Relaxed point defects in CsVWO6 (Ima2)

Each is one defect in a periodic cell, named by the atoms that it adds and removes. Nearby atoms may have rearranged, and its site needn't be the most stable one. Unless it was free, the lattice is the bulk crystal's, which may come from another functional.

W in place of one O atom (Cs8O47V8W9, charge +4, atomic moments summing to 1.8 μB), loosely relaxed in r2SCAN:
72
Lattice="-7.2046 0 -7.337 7.2046 0 -7.337 -7.2046 -10.0471 0" pbc="T T T"
O -6.567 -8.882 -13.283
O -0.368 -1.34 -13.322
V -5.523 -7.602 -12.694
V -1.69 -2.529 -12.556
O -0.572 -3.83 -12.398
O -4.244 -6.199 -12.315
O -3.21 -3.682 -12.327
O -6.808 -6.37 -12.145
Cs -9.136 -8.859 -11.114
O -1.901 -5.656 -11.115
W -3.795 -4.923 -11.079
O -1.712 -1.922 -11.032
O -5.3 -8.199 -10.915
W -0.172 -5.114 -10.886
Cs 1.916 -1.255 -10.945
O -5.555 -4.48 -10.807
O -0.566 -3.845 -9.667
O -3.183 -3.697 -9.657
O -3.867 -6.261 -9.645
O -7.535 -6.664 -9.456
V -4.824 -7.677 -9.326
V -1.984 -2.606 -8.941
O -3.776 -8.883 -8.795
O -11.228 -8.68 -8.718
O -0.365 -1.361 -8.682
O 4.219 -1.262 -8.668
O -2.953 -1.158 -8.733
W -7.122 -7.662 -8.037
O -8.654 -9.13 -7.668
O -5.487 -6.877 -7.682
O 1.935 -0.668 -7.453
W -10.621 -9.82 -7.352
O -1.865 -3.134 -7.374
O -1.623 -9.434 -7.277
O 1.708 -6.929 -7.33
Cs -5.461 -3.861 -7.273
Cs 1.55 -3.824 -7.328
O -9.013 -3.114 -7.348
O -5.187 -0.584 -7.349
W 0.15 -0.376 -7.278
W -7.043 -0.216 -7.314
W -3.389 -10.017 -7.161
Cs -1.857 -6.264 -7.195
Cs -9.695 -5.851 -7.145
O -6.667 -8.66 -6.346
O -11.09 -8.674 -6.057
O -4.059 -8.722 -6.11
O -2.831 -1.05 -6.072
O -0.273 -1.331 -5.869
O 4.171 -1.213 -5.926
V -5.416 -7.478 -5.234
V -1.992 -2.454 -5.245
O -4.19 -6.237 -5.062
O -6.789 -6.373 -5.033
O -0.578 -3.793 -5.039
O -3.24 -3.608 -5.016
O -5.412 -8.208 -3.76
O -2.009 -5.648 -3.842
O -5.535 -4.359 -3.751
Cs -8.786 -8.857 -3.697
W -0.284 -4.999 -3.724
O -1.816 -1.886 -3.705
W -3.813 -4.982 -3.536
Cs 1.895 -1.283 -3.484
O -6.788 -6.372 -2.335
O -4.218 -6.237 -2.324
O -0.606 -3.889 -2.288
O -3.201 -3.751 -2.317
V -5.507 -7.54 -1.551
V -1.862 -2.572 -1.566
O -6.623 -8.856 -1.338
O -0.366 -1.361 -1.308

W in place of one O atom (Cs8O47V8W9, charge +6), loosely relaxed in r2SCAN:
72
Lattice="-7.2046 0 -7.337 7.2046 0 -7.337 -7.2046 -10.0471 0" pbc="T T T"
W 0.095 -0.014 -14.497
O -6.71 -8.775 -13.282
O -0.421 -1.325 -13.282
V -5.475 -7.423 -12.646
V -1.608 -2.561 -12.549
O -4.192 -6.254 -12.297
O -3.086 -3.808 -12.323
O -6.73 -6.366 -12.109
O -5.195 -8.361 -11.154
O -1.773 -5.679 -11.022
W -3.628 -4.905 -10.977
O -1.721 -1.972 -11.021
Cs -8.98 -8.833 -10.939
O -5.445 -4.417 -10.926
Cs 1.833 -1.369 -10.892
W -0.098 -4.925 -10.679
O -4.011 -6.373 -9.675
O 0.447 -6.28 -9.612
O -3.109 -3.769 -9.638
V -4.862 -7.867 -9.487
O -0.427 -3.711 -9.486
O -6.994 -6.069 -9.219
O -6.545 -8.737 -8.893
V -1.988 -2.444 -8.878
O -3.807 -8.856 -8.689
O -11.382 -8.722 -8.713
O -3.143 -1.203 -8.733
O -0.507 -1.248 -8.706
O 4.03 -1.332 -8.601
W -6.665 -7.166 -7.851
O -8.959 -9.332 -7.485
O -5.373 -0.571 -7.355
W -10.728 -9.846 -7.262
O 1.699 -6.915 -7.276
Cs -5.351 -3.537 -7.303
O -8.932 -3.126 -7.345
O -1.908 -3.038 -7.343
O 1.813 -0.624 -7.34
W 0.026 -0.212 -7.298
O -1.803 -9.467 -7.181
Cs -1.805 -6.264 -7.232
Cs -9.656 -5.984 -7.178
Cs 1.695 -3.717 -7.164
W 3.742 -0.2 -7.149
O -5.896 -6.265 -6.47
O -6.791 -8.532 -6.394
O -11.237 -8.63 -6.078
O -3.129 -1.147 -6.009
O -4.12 -8.92 -5.908
O 4.113 -1.399 -5.904
O -0.479 -1.204 -5.948
V -5.074 -7.598 -5.295
V -2.082 -2.45 -5.242
O -7.668 -3.874 -4.987
O -3.196 -3.739 -4.986
O -0.564 -3.731 -5.022
O -3.855 -6.463 -4.918
O -5.68 -8.018 -3.827
O -5.477 -4.571 -3.829
Cs -8.803 -8.844 -3.716
W -0.148 -4.804 -3.657
O -1.924 -1.866 -3.714
O -1.809 -5.632 -3.6
Cs 1.783 -1.14 -3.507
W -3.668 -5.041 -3.447
O -0.512 -3.615 -2.363
O -4.199 -6.282 -2.269
O -3.175 -3.78 -2.279
V -5.53 -7.554 -1.508
V -1.749 -2.457 -1.513
O -6.785 -8.754 -1.281
O -0.553 -1.205 -1.306

W in place of one O atom (Cs8O47V8W9, charge +8), loosely relaxed in r2SCAN:
72
Lattice="-7.2046 0 -7.337 7.2046 0 -7.337 -7.2046 -10.0471 0" pbc="T T T"
W 0.037 -0.036 -14.471
O -6.607 -8.866 -13.293
O -0.421 -1.301 -13.253
V -5.456 -7.343 -12.774
V -1.657 -2.53 -12.516
O -4.265 -6.214 -12.333
O -0.531 -3.802 -12.307
O -3.245 -3.667 -12.283
O -6.819 -6.427 -12.221
O -1.853 -5.576 -11.154
Cs -9.001 -8.912 -10.968
O -5.321 -8.205 -11.019
W -3.692 -4.802 -10.951
O -1.739 -1.949 -10.974
Cs 1.896 -1.26 -10.929
O -5.53 -4.664 -10.757
W -0.172 -4.963 -10.713
O -3.62 -6.368 -9.702
V -4.558 -7.757 -9.563
O -3.2 -3.672 -9.608
O -0.541 -3.847 -9.423
O -7.579 -6.539 -9.332
O -3.603 -9.013 -9.001
V -1.953 -2.443 -8.851
O -2.941 -1.057 -8.687
O -11.23 -8.67 -8.622
O 4.144 -1.391 -8.637
O -0.395 -1.269 -8.553
O -5.459 -7.412 -8.055
O -8.403 -8.899 -7.684
W -7.26 -7.297 -7.741
O 1.881 -0.478 -7.472
O -1.68 -9.438 -7.328
O 1.667 -6.957 -7.328
Cs -10.041 -5.724 -7.337
O -8.924 -3.127 -7.298
O -1.888 -3.024 -7.318
O -5.252 -0.681 -7.257
W 3.797 -0.169 -7.307
W -10.867 -9.918 -7.204
Cs -5.451 -3.843 -7.229
Cs 1.519 -3.676 -7.192
Cs -1.857 -6.256 -7.146
W 0.106 -0.266 -7.145
O -7.398 -6.099 -6.522
O -6.56 -8.601 -6.157
O -3.847 -8.775 -6.085
O -11.187 -8.633 -6.013
O 4.174 -1.277 -5.989
O -2.801 -0.99 -6.01
O -0.254 -1.297 -5.794
V -5.079 -7.891 -5.241
V -1.988 -2.476 -5.191
O -4.515 -6.291 -5.145
O -3.23 -3.639 -5.032
O -0.57 -3.821 -4.948
O -2.02 -5.695 -3.876
Cs -8.64 -8.841 -3.751
O -5.584 -4.365 -3.763
O -5.243 -8.41 -3.681
W -0.313 -5.032 -3.661
O -1.829 -1.939 -3.652
W -3.827 -4.977 -3.541
Cs 1.845 -1.375 -3.394
O -6.784 -6.448 -2.527
O -4.269 -6.299 -2.42
O -0.616 -3.907 -2.286
O -3.245 -3.825 -2.337
V -5.461 -7.641 -1.606
V -1.642 -2.541 -1.493
O -6.616 -8.893 -1.332
O -0.392 -1.362 -1.275

W in place of one O atom (Cs8O47V8W9, charge +5, atomic moments summing to 0.9 μB), loosely relaxed in r2SCAN:
72
Lattice="-7.2046 0 -7.337 7.2046 0 -7.337 -7.2046 -10.0471 0" pbc="T T T"
W 0.095 -0.026 -14.484
O -6.704 -8.77 -13.268
O -0.42 -1.323 -13.275
V -5.406 -7.451 -12.729
V -1.642 -2.567 -12.545
O -4.206 -6.213 -12.302
O -0.482 -3.871 -12.331
O -3.11 -3.78 -12.309
O -6.751 -6.319 -12.058
O -5.138 -8.375 -11.115
Cs -8.974 -8.823 -10.954
O -1.792 -5.678 -11.032
W -3.689 -4.892 -10.96
O -1.72 -1.963 -11.019
O -5.455 -4.361 -10.886
Cs 1.841 -1.37 -10.892
W -0.14 -4.93 -10.691
O -4.017 -6.338 -9.661
O 0.42 -6.294 -9.641
O -3.096 -3.759 -9.626
V -4.858 -7.879 -9.496
O -0.431 -3.713 -9.484
O -7.023 -6.062 -9.2
O -6.539 -8.735 -8.876
V -1.983 -2.454 -8.877
O -3.789 -8.864 -8.688
O -11.373 -8.743 -8.735
O -3.134 -1.205 -8.74
O -0.492 -1.249 -8.7
O 4.071 -1.339 -8.606
W -6.667 -7.157 -7.838
O -8.944 -9.332 -7.495
W -10.713 -9.841 -7.288
O 1.68 -6.9 -7.312
Cs -5.355 -3.527 -7.308
O -8.909 -3.142 -7.341
O -1.896 -3.045 -7.341
O -5.36 -0.566 -7.328
O 1.825 -0.626 -7.337
W 0.04 -0.208 -7.288
O -1.786 -9.452 -7.169
Cs -1.806 -6.27 -7.232
Cs -9.722 -5.936 -7.192
Cs 1.687 -3.718 -7.155
W 3.765 -0.21 -7.202
O -5.884 -6.264 -6.463
O -6.788 -8.534 -6.373
O -11.188 -8.633 -6.077
O -3.108 -1.157 -6.027
O -4.112 -8.911 -5.913
O 4.122 -1.384 -5.916
O -0.461 -1.206 -5.939
V -5.063 -7.605 -5.287
V -2.081 -2.457 -5.234
O -0.591 -3.756 -5.037
O -3.213 -3.734 -4.981
O -3.847 -6.462 -4.905
O -5.51 -4.578 -3.851
O -5.664 -8.05 -3.817
Cs -8.795 -8.844 -3.706
W -0.169 -4.903 -3.711
O -1.931 -1.854 -3.712
O -1.859 -5.629 -3.566
Cs 1.779 -1.14 -3.509
W -3.712 -5.021 -3.446
O -0.522 -3.629 -2.353
O -4.224 -6.271 -2.264
O -3.212 -3.766 -2.274
V -5.545 -7.555 -1.532
V -1.666 -2.515 -1.533
O -6.779 -8.764 -1.281
O -0.522 -1.209 -1.291

W in place of one O atom (Cs8O47V8W9, charge +7, atomic moments summing to 0.9 μB), loosely relaxed in r2SCAN:
72
Lattice="-7.2046 0 -7.337 7.2046 0 -7.337 -7.2046 -10.0471 0" pbc="T T T"
W 0.034 -0.03 -14.496
O -6.617 -8.837 -13.302
O -0.439 -1.27 -13.254
V -5.406 -7.403 -12.796
V -1.661 -2.514 -12.507
O -4.258 -6.19 -12.323
O -0.515 -3.772 -12.301
O -3.24 -3.647 -12.288
O -6.832 -6.356 -12.181
O -1.837 -5.577 -11.199
Cs -9.009 -8.91 -10.96
W -3.727 -4.82 -10.989
O -1.743 -1.941 -10.964
O -5.379 -8.172 -10.938
Cs 1.915 -1.252 -10.935
W -0.19 -4.962 -10.724
O -5.528 -4.616 -10.741
O -3.569 -6.362 -9.723
O -3.195 -3.693 -9.609
V -4.557 -7.731 -9.529
O -0.547 -3.861 -9.421
O -7.619 -6.524 -9.306
O -3.641 -9.02 -8.981
V -1.988 -2.498 -8.845
O -2.951 -1.097 -8.678
O -11.209 -8.723 -8.643
O 4.177 -1.406 -8.634
O -0.406 -1.294 -8.53
O -5.433 -7.285 -8.029
O -8.375 -8.9 -7.697
W -7.244 -7.291 -7.728
O 1.883 -0.505 -7.471
O -1.682 -9.439 -7.35
O 1.677 -6.959 -7.379
Cs -10.096 -5.687 -7.356
O -8.896 -3.134 -7.294
O -1.898 -3.067 -7.307
W 3.798 -0.192 -7.336
W -10.873 -9.919 -7.225
Cs -5.449 -3.859 -7.22
Cs 1.472 -3.704 -7.167
O -5.261 -0.684 -7.233
Cs -1.868 -6.284 -7.134
W 0.107 -0.276 -7.141
O -7.449 -6.104 -6.498
O -6.535 -8.595 -6.177
O -3.827 -8.773 -6.088
O -11.152 -8.672 -5.981
O 4.167 -1.273 -5.985
O -2.765 -1 -6.033
O -0.232 -1.289 -5.767
V -5.056 -7.88 -5.256
O -4.518 -6.274 -5.156
V -1.989 -2.47 -5.178
O -0.601 -3.809 -4.963
O -3.25 -3.626 -5.012
O -2.058 -5.703 -3.891
Cs -8.621 -8.844 -3.755
O -5.591 -4.359 -3.761
O -5.226 -8.422 -3.704
W -0.33 -5.091 -3.714
O -1.842 -1.919 -3.641
W -3.839 -4.956 -3.541
Cs 1.854 -1.362 -3.379
O -6.789 -6.456 -2.547
O -4.271 -6.301 -2.424
O -0.593 -3.904 -2.273
O -3.25 -3.825 -2.322
V -5.468 -7.619 -1.625
V -1.58 -2.592 -1.507
O -6.607 -8.903 -1.343
O -0.364 -1.365 -1.271

W in place of one V atom (Cs8O48V7W9, charge +1), loosely relaxed in r2SCAN:
72
Lattice="-7.2046 0 -7.337 7.2046 0 -7.337 -7.2046 -10.0471 0" pbc="T T T"
W -0.027 -0.084 -14.634
O -6.723 -8.81 -13.397
O -0.48 -1.285 -13.384
W -5.405 -7.512 -12.679
V -1.807 -2.597 -12.568
O -4.061 -6.279 -12.42
O -0.494 -3.761 -12.39
O -3.125 -3.743 -12.37
O -5.403 -8.21 -11.059
O -1.802 -5.672 -11.058
O -5.402 -4.381 -11.072
O -1.782 -1.89 -11.067
Cs -8.986 -8.827 -10.879
W -7.213 -5.005 -10.856
W -3.595 -5.003 -10.859
W -0.002 -5.025 -10.89
Cs 1.802 -1.251 -10.879
O -6.701 -6.295 -9.701
O -4.099 -6.296 -9.704
O -3.108 -3.764 -9.664
O -0.493 -3.751 -9.685
V -5.399 -7.617 -8.891
V -1.728 -2.445 -8.919
O -11.296 -8.773 -8.739
O -6.715 -8.774 -8.694
O -4.083 -8.774 -8.693
O -3.098 -1.257 -8.742
O -0.473 -1.255 -8.714
O 4.081 -1.254 -8.714
O -9.002 -9.396 -7.409
O -1.8 -9.395 -7.406
O -5.401 -6.913 -7.388
O 1.801 -6.927 -7.401
O -9.03 -3.118 -7.407
O -1.775 -3.118 -7.407
O -5.4 -0.653 -7.433
O 1.804 -0.647 -7.375
W -3.575 -0.078 -7.289
W -7.197 -10.027 -7.188
W -3.607 -10.024 -7.184
Cs -8.977 -6.248 -7.232
Cs -1.828 -6.25 -7.23
Cs -5.402 -3.807 -7.192
Cs 1.802 -3.791 -7.212
O -11.283 -8.808 -6.058
O -6.708 -8.775 -5.989
O -4.095 -8.775 -5.986
O -3.116 -1.283 -6.045
O -0.5 -1.251 -6.011
O 4.109 -1.25 -6.011
V -5.408 -7.442 -5.23
V -1.787 -2.598 -5.23
O 0.457 -6.28 -5.081
O -3.101 -3.761 -5.053
O -6.715 -6.275 -5.048
O -4.09 -6.274 -5.046
O -0.47 -3.743 -5.033
O -5.404 -8.122 -3.713
O -1.797 -5.671 -3.718
O -5.402 -4.361 -3.733
O -1.814 -1.891 -3.729
W -3.605 -5.028 -3.558
Cs 1.804 -1.232 -3.567
Cs -9.019 -8.828 -3.54
O -6.71 -6.275 -2.354
O -4.096 -6.274 -2.354
O -3.106 -3.75 -2.35
O -0.489 -3.764 -2.325
V -5.402 -7.64 -1.606
V -1.881 -2.451 -1.585
O -6.71 -8.775 -1.404
O -0.501 -1.258 -1.405
